Relaxed structures from a DFT study of S on As's site at the As core of the 90° Shockley partial in GaAs (F-43m)

They can include metastable forms and reference structures, such as a clean host or a free molecule. Learned potentials proposed many of the starting structures, and made any amorphous part.

The defect in the dipole's cell (As287Ga288S, charge -1), relaxed in r2SCAN:
576
Lattice="19.6274 -19.6999 0.0151 21.968 19.6999 -0.0305 0 0 16.0337" pbc="T T T"
As 10.976 -10.277 0.009
As 17.966 -10.261 0.004
As 24.879 -10.235 0.003
Ga 20.287 -9.44 0.005
As 20.326 -6.982 0.01
As 27.204 -6.989 0.01
Ga 15.704 -6.15 0
Ga 22.643 -6.153 0.009
Ga 29.508 -6.21 0.026
Ga 8.601 -6.121 0.01
As 29.573 -3.764 0.044
As 8.511 -3.663 0.012
As 15.834 -3.692 -0.002
As 22.763 -3.696 0.014
Ga 3.819 -2.868 0.005
Ga 18.194 -2.876 0.007
Ga 25.08 -2.859 0.011
As 18.532 -0.43 0.008
As 25.381 -0.41 0.006
Ga 1.115 0.411 0.009
Ga 20.852 0.418 -0.002
As 21.134 2.867 0.006
As 28.106 2.859 0.017
As 14.357 2.999 -0.007
Ga 16.64 3.747 0.004
Ga 23.463 3.705 0.01
As 30.58 6.086 0.019
As 16.71 6.181 0.005
As 23.578 6.161 0.003
Ga 32.924 6.924 -0.019
Ga 19.004 6.987 -0.001
Ga 25.906 6.981 0.009
As 12.133 9.42 -0.016
As 19.026 9.432 -0.004
As 25.946 9.44 -0.004
Ga 14.429 10.218 0.013
Ga 21.323 10.261 -0.011
Ga 28.274 10.258 0.002
As 14.406 12.657 0.038
As 21.288 12.714 -0.021
As 28.252 12.723 -0.015
Ga 16.696 13.461 -0.02
Ga 23.588 13.541 -0.022
As 3.458 -0.417 0.07
Ga 7.913 0.398 0.054
Ga 30.514 3.595 0.059
Ga 31.876 -3.032 0.155
Ga 13.89 0.615 0.273
As 32.294 -0.633 0.51
Ga 11.645 0.608 1.306
As 34.674 -0.583 1.665
Ga 12.183 -6.058 1.939
As 12.246 -3.574 1.851
As 10.967 2.931 1.896
Ga 8.703 7.014 1.946
As 16.971 -16.825 1.988
Ga 19.275 -15.992 2.002
As 19.165 -13.539 2.004
As 26.045 -13.505 1.988
Ga 14.461 -12.761 2.004
Ga 21.471 -12.719 2.006
As 14.464 -10.275 2.002
As 21.438 -10.263 2.007
As 28.308 -10.254 1.992
Ga 30.619 -9.505 2.004
Ga 9.819 -9.402 2.019
Ga 16.798 -9.443 2.011
Ga 23.74 -9.434 2.01
As 30.615 -7.08 2.013
As 16.841 -6.974 2.019
As 23.77 -6.982 2.013
As 9.834 -6.907 2.009
Ga 19.179 -6.159 2.016
Ga 26.075 -6.171 2.011
As 5.034 -3.671 2.017
As 19.306 -3.699 2.026
As 26.165 -3.717 2.013
Ga 35.105 -2.989 1.958
Ga 21.642 -2.863 2.018
Ga 28.467 -2.92 2.027
Ga 14.689 -2.815 1.982
As 28.714 -0.464 1.988
As 21.928 -0.411 2.025
Ga 17.501 0.405 2.04
Ga 24.26 0.435 2.004
Ga 39.292 0.425 1.951
As 4.237 2.871 1.993
As 17.713 2.862 2.01
As 24.608 2.879 2.018
Ga 34.14 3.546 1.973
Ga 20.015 3.693 2.014
Ga 26.975 3.691 2.034
Ga 6.491 3.754 1.958
Ga 13.209 3.82 1.971
As 20.127 6.148 2.005
As 34.091 6.054 1.979
As 13.268 6.24 2.001
As 27.073 6.154 2.016
Ga 29.429 6.937 2.033
Ga 15.573 6.984 2.006
Ga 22.434 6.985 2.008
As 15.582 9.42 2.011
As 22.474 9.442 1.998
As 29.462 9.426 2.006
Ga 17.875 10.234 2.002
Ga 24.788 10.273 1.999
As 17.841 12.677 1.993
As 24.767 12.732 1.987
Ga 20.124 13.518 1.984
Ga 27.086 13.567 1.993
As 20.024 15.968 1.968
Ga 22.298 16.812 1.969
As 21.978 19.269 1.975
Ga 32.901 -6.291 2.091
Ga 7.354 -2.794 2.058
As 15.211 -0.403 2.065
Ga 4.654 0.422 2.058
As 31.684 2.741 2.091
As 32.866 -3.864 2.188
As 7.038 -0.339 2.199
Ga 31.004 0.348 2.349
As 11.759 -0.364 3.636
Ga 35.7 0.398 3.796
Ga 11.198 -2.755 3.912
As 38.094 -0.433 3.884
Ga 9.856 3.803 3.925
As 9.845 6.235 3.944
As 20.435 -16.827 4.006
Ga 22.727 -15.997 4.014
As 15.672 -13.553 4.004
As 22.616 -13.546 4.011
Ga 17.994 -12.726 4.008
Ga 24.907 -12.722 4.008
As 10.982 -10.273 4.017
As 17.971 -10.266 4.011
As 24.866 -10.275 4.011
Ga 27.161 -9.476 4.002
Ga 13.306 -9.397 3.999
Ga 20.29 -9.445 4.012
As 20.33 -6.987 4.015
As 27.161 -7.043 4.013
As 13.327 -6.906 3.98
Ga 29.471 -6.329 4.013
Ga 22.644 -6.156 4.016
Ga 15.684 -6.116 4.022
Ga 8.68 -6.008 4.021
As 29.461 -3.916 4.008
As 36.239 -3.758 3.983
As 22.763 -3.701 4.018
As 15.781 -3.649 4.035
As 8.707 -3.498 4.026
Ga 3.796 -2.878 4.01
Ga 18.163 -2.856 4.029
Ga 25.077 -2.873 4.016
As 3.454 -0.423 4.012
As 25.335 -0.42 4.016
Ga 1.137 0.419 3.986
Ga 27.64 0.4 3.968
As 28.137 2.828 4.04
As 35.41 2.843 3.964
As 14.281 2.869 3.961
As 21.142 2.869 4.021
As 7.572 2.998 3.988
Ga 16.576 3.678 4.006
Ga 23.47 3.709 4.021
Ga 37.746 3.687 3.957
As 16.679 6.133 4.009
As 23.59 6.168 4.012
Ga 32.938 6.931 3.993
Ga 12.136 7.019 4.005
Ga 18.979 6.955 4.008
Ga 25.919 6.998 4.014
As 12.131 9.445 4.012
As 19.015 9.405 4.001
As 25.969 9.464 4.002
Ga 14.443 10.192 4.025
Ga 21.311 10.247 4
Ga 28.304 10.297 4.003
As 21.28 12.701 3.988
As 28.313 12.782 3.991
Ga 16.693 13.491 3.993
Ga 23.579 13.531 3.988
As 23.47 15.984 3.975
Ga 18.859 16.816 3.952
As 18.508 -0.411 4.095
Ga 14.057 0.393 4.053
Ga 20.848 0.419 4.059
Ga 30.569 3.588 4.099
As 30.594 6.082 4.056
As 14.431 12.619 4.051
Ga 31.679 -3.047 4.192
Ga 8.074 0.609 4.286
As 31.16 -0.645 4.699
Ga 10.312 0.6 5.328
As 28.889 -0.612 5.807
As 34.825 -0.478 5.862
Ga 39.254 0.413 5.909
As 10.938 2.925 5.907
As 16.955 -16.831 6
Ga 19.267 -16.003 6.01
As 19.158 -13.546 6.016
As 26.042 -13.502 6.026
Ga 14.507 -12.712 6.01
Ga 21.467 -12.726 6.018
As 21.433 -10.269 6.019
As 28.31 -10.256 6.006
As 14.487 -10.242 6.001
Ga 30.612 -9.478 6.033
Ga 9.822 -9.403 6.023
Ga 16.818 -9.43 6.014
Ga 23.735 -9.442 6.014
As 16.859 -6.969 6.012
As 23.762 -6.992 6.021
As 30.609 -7.049 6.041
As 9.833 -6.909 6.023
Ga 19.194 -6.156 6.02
Ga 26.068 -6.196 6.02
Ga 12.18 -6.059 6.006
As 5.009 -3.7 6.006
As 19.324 -3.7 6.021
As 26.141 -3.749 6.026
As 12.234 -3.571 6.006
Ga 28.442 -3.015 5.998
Ga 21.661 -2.865 6.028
Ga 35.095 -2.942 5.977
Ga 7.315 -2.814 6.009
As 21.99 -0.418 6.044
Ga 4.477 0.414 6.05
Ga 24.31 0.437 6.04
As 4.231 2.877 6.009
As 17.688 2.861 6.02
As 24.616 2.883 6.026
Ga 13.228 3.716 5.975
Ga 20.004 3.683 6.019
Ga 26.975 3.697 6.016
Ga 34.236 3.676 6.012
Ga 6.495 3.757 6.018
As 20.119 6.142 6.014
As 34.154 6.141 5.997
As 13.253 6.166 5.996
As 27.075 6.159 6.019
Ga 8.707 7.005 5.966
Ga 15.555 6.953 6.014
Ga 22.429 6.976 6.012
Ga 29.425 6.96 6.035
As 15.579 9.392 6.025
As 22.47 9.433 6.004
As 29.46 9.441 6.013
Ga 17.871 10.22 6
Ga 24.783 10.261 6.003
As 17.846 12.665 5.985
As 24.757 12.718 5.992
Ga 20.123 13.527 5.986
Ga 27.072 13.547 5.988
As 20.018 15.983 5.963
Ga 22.297 16.824 5.973
As 21.984 19.283 5.952
Ga 32.911 -6.299 6.064
As 32.886 -3.87 6.112
Ga 14.646 -2.786 6.063
As 6.757 -0.403 6.092
Ga 17.323 0.415 6.092
As 31.909 2.81 6.115
As 14.929 -0.335 6.208
Ga 32.591 0.426 6.349
As 10.203 -0.389 7.637
Ga 10.821 -2.778 7.912
As 38.241 -0.444 7.947
Ga 35.94 0.371 7.856
Ga 9.87 3.774 7.928
As 20.426 -16.828 8.02
Ga 22.718 -15.998 8.023
As 15.678 -13.542 8.019
As 22.621 -13.539 8.023
Ga 17.998 -12.717 8.024
Ga 24.904 -12.676 8.018
As 10.985 -10.264 8.031
As 17.972 -10.255 8.024
As 24.881 -10.232 8.021
Ga 13.318 -9.425 8.011
Ga 20.293 -9.436 8.025
Ga 27.185 -9.429 8.011
As 20.334 -6.977 8.029
As 27.21 -6.981 8.026
As 13.361 -6.95 7.989
Ga 29.516 -6.191 8.042
Ga 8.602 -6.121 8.028
Ga 15.71 -6.144 8.02
Ga 22.653 -6.15 8.03
As 36.251 -3.802 7.96
As 8.51 -3.663 8.03
As 15.841 -3.688 8.018
As 22.781 -3.69 8.035
As 29.576 -3.735 8.039
Ga 3.818 -2.866 8.021
Ga 18.202 -2.871 8.031
Ga 25.106 -2.86 8.034
As 18.547 -0.427 8.035
As 25.531 -0.419 7.977
Ga 1.109 0.413 8.028
Ga 20.874 0.416 8.034
Ga 27.926 0.421 7.971
As 35.441 2.81 7.999
As 7.628 2.881 7.998
As 21.138 2.867 8.025
As 28.187 2.861 7.997
As 14.355 2.999 8.012
Ga 16.636 3.749 8.023
Ga 23.467 3.704 8.024
Ga 37.75 3.697 7.992
As 30.604 6.093 8.033
As 9.838 6.21 7.966
As 16.708 6.183 8.023
As 23.579 6.16 8.02
Ga 32.943 6.943 8.008
Ga 12.135 6.99 7.998
Ga 19.001 6.99 8.015
Ga 25.908 6.977 8.02
As 12.131 9.423 8.013
As 19.025 9.435 8.01
As 25.948 9.438 8.011
Ga 14.436 10.194 8.028
Ga 21.321 10.264 8.005
Ga 28.274 10.262 8.014
As 21.287 12.717 7.994
As 28.251 12.725 8.001
Ga 16.701 13.459 7.985
Ga 23.588 13.545 7.995
As 23.482 15.999 7.981
Ga 18.867 16.793 7.97
As 3.453 -0.415 8.087
Ga 7.912 0.398 8.073
Ga 30.598 3.602 8.082
As 14.421 12.626 8.051
Ga 31.899 -3.037 8.167
Ga 13.886 0.616 8.293
As 32.489 -0.654 8.585
Ga 11.642 0.608 9.324
As 34.739 -0.62 9.732
As 12.246 -3.573 9.869
As 10.966 2.931 9.914
As 16.971 -16.828 10.02
Ga 19.276 -15.993 10.027
As 19.166 -13.539 10.027
As 26.046 -13.5 10.007
Ga 14.466 -12.761 10.026
Ga 21.473 -12.715 10.027
As 14.468 -10.274 10.022
As 21.445 -10.259 10.027
As 28.308 -10.244 10.013
Ga 30.613 -9.481 10.029
Ga 9.822 -9.399 10.039
Ga 16.802 -9.441 10.03
Ga 23.748 -9.425 10.03
As 16.848 -6.97 10.038
As 23.785 -6.972 10.033
As 30.609 -7.048 10.044
As 9.834 -6.905 10.028
Ga 19.187 -6.154 10.036
Ga 26.092 -6.154 10.031
Ga 12.184 -6.057 9.958
As 5.032 -3.671 10.034
As 19.324 -3.693 10.046
As 26.2 -3.699 10.039
Ga 35.148 -3.032 9.98
Ga 21.667 -2.856 10.041
Ga 14.689 -2.814 10
As 22.013 -0.41 10.034
Ga 24.389 0.421 10.013
Ga 39.273 0.418 9.981
As 4.238 2.873 10.012
As 17.712 2.866 10.026
As 24.632 2.874 10.019
Ga 34.153 3.538 10.017
Ga 20.015 3.698 10.029
Ga 26.996 3.672 10.021
Ga 6.491 3.758 9.976
Ga 13.208 3.82 9.989
As 34.1 6.049 10.003
As 27.084 6.143 10.016
As 13.268 6.239 10.02
As 20.125 6.152 10.021
Ga 8.703 7.022 9.966
Ga 15.573 6.983 10.027
Ga 22.433 6.987 10.021
Ga 29.431 6.952 10.033
As 15.583 9.417 10.035
As 22.473 9.444 10.013
As 29.462 9.436 10.016
Ga 17.874 10.235 10.014
Ga 24.787 10.272 10.012
As 17.841 12.678 10.003
As 24.765 12.732 10.003
Ga 20.123 13.52 9.998
Ga 27.084 13.568 10.009
As 20.02 15.97 9.978
Ga 22.294 16.814 9.983
As 21.965 19.27 9.991
Ga 32.915 -6.328 10.095
Ga 28.51 -2.902 10.051
Ga 7.351 -2.793 10.075
As 28.836 -0.453 10.055
As 15.21 -0.402 10.081
Ga 4.652 0.423 10.076
Ga 17.5 0.408 10.057
As 31.7 2.755 10.138
As 32.913 -3.912 10.164
As 7.036 -0.339 10.217
Ga 31.13 0.342 10.307
As 11.756 -0.364 11.652
Ga 11.196 -2.755 11.929
As 38.084 -0.449 11.917
Ga 9.856 3.805 11.942
As 20.44 -16.825 12.027
Ga 22.731 -15.991 12.033
As 15.662 -13.571 12.026
As 22.624 -13.537 12.03
Ga 17.986 -12.733 12.029
Ga 24.916 -12.705 12.026
As 10.983 -10.279 12.037
As 17.97 -10.271 12.029
As 24.884 -10.253 12.03
Ga 13.304 -9.402 12.018
Ga 20.291 -9.444 12.031
Ga 27.18 -9.435 12.023
As 20.34 -6.984 12.034
As 27.198 -6.99 12.036
As 13.328 -6.91 11.998
Ga 29.502 -6.217 12.049
Ga 15.684 -6.117 12.039
Ga 22.657 -6.146 12.036
Ga 8.679 -6.007 12.038
As 36.256 -3.785 12.015
As 22.795 -3.69 12.04
As 8.706 -3.498 12.042
Ga 3.791 -2.879 12.027
Ga 18.167 -2.854 12.041
As 3.449 -0.423 12.028
Ga 35.667 0.309 11.99
Ga 1.13 0.418 12.003
As 35.397 2.777 11.999
As 14.282 2.868 11.976
As 21.149 2.869 12.028
As 7.573 2.999 12.005
Ga 16.577 3.681 12.023
Ga 23.48 3.704 12.025
Ga 37.722 3.665 11.99
As 16.68 6.135 12.029
As 9.845 6.237 11.96
As 23.592 6.165 12.02
Ga 32.937 6.922 12.016
Ga 12.135 7.023 12.021
Ga 18.979 6.959 12.024
Ga 25.922 6.99 12.019
As 12.131 9.45 12.027
As 19.013 9.41 12.017
As 25.97 9.459 12.012
Ga 14.443 10.197 12.048
Ga 21.31 10.248 12.016
Ga 28.302 10.298 12.017
As 21.277 12.702 12.005
As 28.311 12.783 12.007
Ga 16.698 13.478 12.012
Ga 23.576 13.531 12.004
As 23.464 15.984 11.991
Ga 18.864 16.807 11.975
As 29.541 -3.771 12.065
As 15.784 -3.65 12.05
Ga 31.817 -2.995 12.148
Ga 25.118 -2.855 12.051
As 18.523 -0.41 12.099
As 25.454 -0.409 12.057
Ga 14.054 0.393 12.068
Ga 20.871 0.417 12.05
Ga 27.802 0.422 12.093
As 28.126 2.865 12.057
Ga 30.515 3.643 12.105
As 30.583 6.116 12.057
As 14.43 12.621 12.077
S 32.044 -0.654 12.2
Ga 8.075 0.61 12.302
Ga 10.312 0.601 13.344
Ga 39.248 0.394 13.935
As 10.939 2.926 13.923
As 16.953 -16.845 14.02
Ga 19.262 -16.006 14.028
As 19.159 -13.547 14.033
As 26.046 -13.498 14.042
Ga 14.463 -12.76 14.026
Ga 21.468 -12.721 14.035
As 14.467 -10.276 14.017
As 21.441 -10.262 14.036
As 28.314 -10.248 14.022
Ga 30.614 -9.463 14.042
Ga 9.819 -9.404 14.038
Ga 16.801 -9.449 14.029
Ga 23.745 -9.425 14.031
As 16.851 -6.983 14.027
As 23.784 -6.97 14.04
As 9.832 -6.91 14.039
Ga 19.187 -6.163 14.033
Ga 12.179 -6.061 14.021
Ga 26.093 -6.15 14.043
As 5.008 -3.702 14.022
As 19.321 -3.706 14.032
As 12.233 -3.572 14.02
Ga 21.658 -2.868 14.036
Ga 35.171 -2.885 14.015
Ga 7.313 -2.814 14.025
As 34.658 -0.523 13.994
As 21.982 -0.42 14.043
Ga 24.299 0.436 14.033
As 4.235 2.878 14.025
As 17.692 2.86 14.033
As 24.605 2.883 14.039
Ga 34.163 3.541 14.025
Ga 13.23 3.715 13.989
Ga 20.009 3.683 14.029
Ga 26.956 3.71 14.049
Ga 6.498 3.76 14.034
As 34.103 6.05 14.015
As 20.122 6.142 14.027
As 13.255 6.165 14.009
As 27.067 6.168 14.035
Ga 8.71 7.012 13.981
Ga 15.554 6.958 14.034
Ga 22.433 6.974 14.025
As 15.577 9.399 14.049
As 22.47 9.431 14.019
As 29.456 9.446 14.03
Ga 17.871 10.221 14.022
Ga 24.785 10.257 14.017
As 17.844 12.663 14.012
As 24.756 12.715 14.007
Ga 20.121 13.525 14.007
Ga 27.072 13.544 14.005
As 20.017 15.978 13.99
Ga 22.295 16.822 13.994
As 21.983 19.28 13.973
As 30.614 -7.031 14.054
Ga 32.905 -6.248 14.078
As 32.93 -3.819 14.133
As 26.208 -3.694 14.059
Ga 28.52 -2.878 14.079
Ga 14.645 -2.787 14.076
As 6.757 -0.403 14.107
As 28.945 -0.446 14.107
Ga 4.477 0.414 14.064
Ga 17.325 0.414 14.095
As 31.734 2.756 14.094
Ga 29.415 6.967 14.053
As 14.931 -0.336 14.218
Ga 31.392 0.304 14.277
As 10.204 -0.389 15.653
Ga 35.929 0.336 15.821
Ga 10.821 -2.778 15.927
Ga 9.872 3.774 15.943
As 20.429 -16.83 16.034
Ga 22.719 -15.999 16.038
As 15.667 -13.551 16.032
As 22.622 -13.541 16.038
Ga 17.989 -12.722 16.036
Ga 24.903 -12.678 16.034
Ga 13.309 -9.435 16.023
Ga 27.182 -9.434 16.026
As 13.356 -6.958 16.003
As 36.25 -3.81 16.006
As 38.24 -0.451 15.981
Ga 27.711 0.424 16.007
As 35.424 2.777 16.01
As 7.629 2.88 16.014
Ga 37.725 3.689 15.996
As 9.84 6.21 15.979
Ga 12.138 6.988 16.009
As 23.484 15.996 15.999
Ga 18.864 16.79 16.001
